Relaxed crystal structures

Sc2Au3Al5 (Cmc21), relaxed in r2SCAN:
{"group": "Cmc2_1", "cell": {"a": 4.21, "b": 24.583, "c": 6.856}, "sites": [["Sc", "4a", 0, 0.0192, 0], ["Sc", "4a", 0, 0.3259, 0.0226], ["Au", "4a", 0, 0.1076, 0.7469], ["Au", "4a", 0, 0.2738, 0.546], ["Au", "4a", 0, 0.4516, 0.7746], ["Al", "4a", 0, 0.1009, 0.3643], ["Al", "4a", 0, 0.2068, 0.8368], ["Al", "4a", 0, 0.2087, 0.2487], ["Al", "4a", 0, 0.3792, 0.4935], ["Al", "4a", 0, 0.4476, 0.1591]]}

Y2Au3Al5 (Cmc21), relaxed in r2SCAN:
{"group": "Cmc2_1", "cell": {"a": 4.325, "b": 25.103, "c": 6.971}, "sites": [["Y", "4a", 0, 0.0186, 0], ["Y", "4a", 0, 0.3253, 0.0137], ["Au", "4a", 0, 0.1086, 0.7391], ["Au", "4a", 0, 0.2744, 0.5333], ["Au", "4a", 0, 0.4492, 0.7812], ["Al", "4a", 0, 0.102, 0.3538], ["Al", "4a", 0, 0.207, 0.8291], ["Al", "4a", 0, 0.2094, 0.2318], ["Al", "4a", 0, 0.3782, 0.4921], ["Al", "4a", 0, 0.4464, 0.1681]]}

Yb2Au3Al5 (Cmc21), relaxed in r2SCAN:
{"group": "Cmc2_1", "cell": {"a": 4.358, "b": 25.171, "c": 6.857}, "sites": [["Yb", "4a", 0, 0.0162, 0], ["Yb", "4a", 0, 0.3251, 0.0285], ["Au", "4a", 0, 0.1084, 0.7417], ["Au", "4a", 0, 0.2738, 0.5438], ["Au", "4a", 0, 0.449, 0.7847], ["Al", "4a", 0, 0.1032, 0.3445], ["Al", "4a", 0, 0.2073, 0.8393], ["Al", "4a", 0, 0.2092, 0.243], ["Al", "4a", 0, 0.3767, 0.4995], ["Al", "4a", 0, 0.4465, 0.1767]]}

Sc2Cu3Al5 (Cmc21), relaxed in PBEsol:
{"group": "Cmc2_1", "cell": {"a": 4.037, "b": 23.815, "c": 6.494}, "sites": [["Sc", "4a", 0, 0.0199, 0], ["Sc", "4a", 0, 0.3255, 0.0313], ["Cu", "4a", 0, 0.1089, 0.7458], ["Cu", "4a", 0, 0.2727, 0.54], ["Cu", "4a", 0, 0.4536, 0.7804], ["Al", "4a", 0, 0.0988, 0.3586], ["Al", "4a", 0, 0.2077, 0.8335], ["Al", "4a", 0, 0.2093, 0.242], ["Al", "4a", 0, 0.377, 0.5104], ["Al", "4a", 0, 0.4463, 0.1686]]}

La2Cu3Al5 (P4mm), relaxed in r2SCAN:
{"group": "P4mm", "cell": {"a": 4.226, "c": 10.706}, "sites": [["La", "1a", 0, 0, 0], ["La", "1b", 0.5, 0.5, 0.4925], ["Cu", "1a", 0, 0, 0.3782], ["Cu", "1a", 0, 0, 0.6151], ["Cu", "1b", 0.5, 0.5, 0.1248], ["Al", "1b", 0.5, 0.5, 0.8968], ["Al", "2c", 0.5, 0, 0.2483], ["Al", "2c", 0.5, 0, 0.7405]]}

Ac2Ag3Al5 (P4mm), relaxed in PBEsol:
{"group": "P4mm", "cell": {"a": 4.407, "c": 11.229}, "sites": [["Ac", "1a", 0, 0, 0], ["Ac", "1b", 0.5, 0.5, 0.4994], ["Ag", "1a", 0, 0, 0.3799], ["Ag", "1a", 0, 0, 0.6285], ["Ag", "1b", 0.5, 0.5, 0.1243], ["Al", "1b", 0.5, 0.5, 0.894], ["Al", "2c", 0.5, 0, 0.2511], ["Al", "2c", 0.5, 0, 0.7535]]}

Lu2Au3Al5 (Cmc21), relaxed in r2SCAN:
{"group": "Cmc2_1", "cell": {"a": 4.266, "b": 24.849, "c": 6.933}, "sites": [["Lu", "4a", 0, 0.0191, 0], ["Lu", "4a", 0, 0.3256, 0.021], ["Au", "4a", 0, 0.1086, 0.7432], ["Au", "4a", 0, 0.2738, 0.5414], ["Au", "4a", 0, 0.4505, 0.7788], ["Al", "4a", 0, 0.1016, 0.3593], ["Al", "4a", 0, 0.2072, 0.8354], ["Al", "4a", 0, 0.2091, 0.2413], ["Al", "4a", 0, 0.3786, 0.4936], ["Al", "4a", 0, 0.4469, 0.1647]]}

Y2Cu3Ga5 (P4mm), relaxed in PBEsol:
{"group": "P4mm", "cell": {"a": 4.037, "c": 10.363}, "sites": [["Y", "1a", 0, 0, 0], ["Y", "1b", 0.5, 0.5, 0.4896], ["Cu", "1a", 0, 0, 0.3809], ["Cu", "1a", 0, 0, 0.6078], ["Cu", "1b", 0.5, 0.5, 0.1184], ["Ga", "1b", 0.5, 0.5, 0.8961], ["Ga", "2c", 0.5, 0, 0.2476], ["Ga", "2c", 0.5, 0, 0.738]]}

La2Cu3Ga5 (P4mm), relaxed in r2SCAN:
{"group": "P4mm", "cell": {"a": 4.234, "c": 10.436}, "sites": [["La", "1a", 0, 0, 0], ["La", "1b", 0.5, 0.5, 0.4929], ["Cu", "1a", 0, 0, 0.378], ["Cu", "1a", 0, 0, 0.6174], ["Cu", "1b", 0.5, 0.5, 0.1258], ["Ga", "1b", 0.5, 0.5, 0.8944], ["Ga", "2c", 0.5, 0, 0.2494], ["Ga", "2c", 0.5, 0, 0.7409]]}

Y2Cu3Al5 (P4mm), relaxed in r2SCAN:
{"group": "P4mm", "cell": {"a": 4.094, "c": 10.479}, "sites": [["Y", "1a", 0, 0, 0], ["Y", "1b", 0.5, 0.5, 0.4902], ["Cu", "1a", 0, 0, 0.3802], ["Cu", "1a", 0, 0, 0.6076], ["Cu", "1b", 0.5, 0.5, 0.1208], ["Al", "1b", 0.5, 0.5, 0.8986], ["Al", "2c", 0.5, 0, 0.248], ["Al", "2c", 0.5, 0, 0.7369]]}
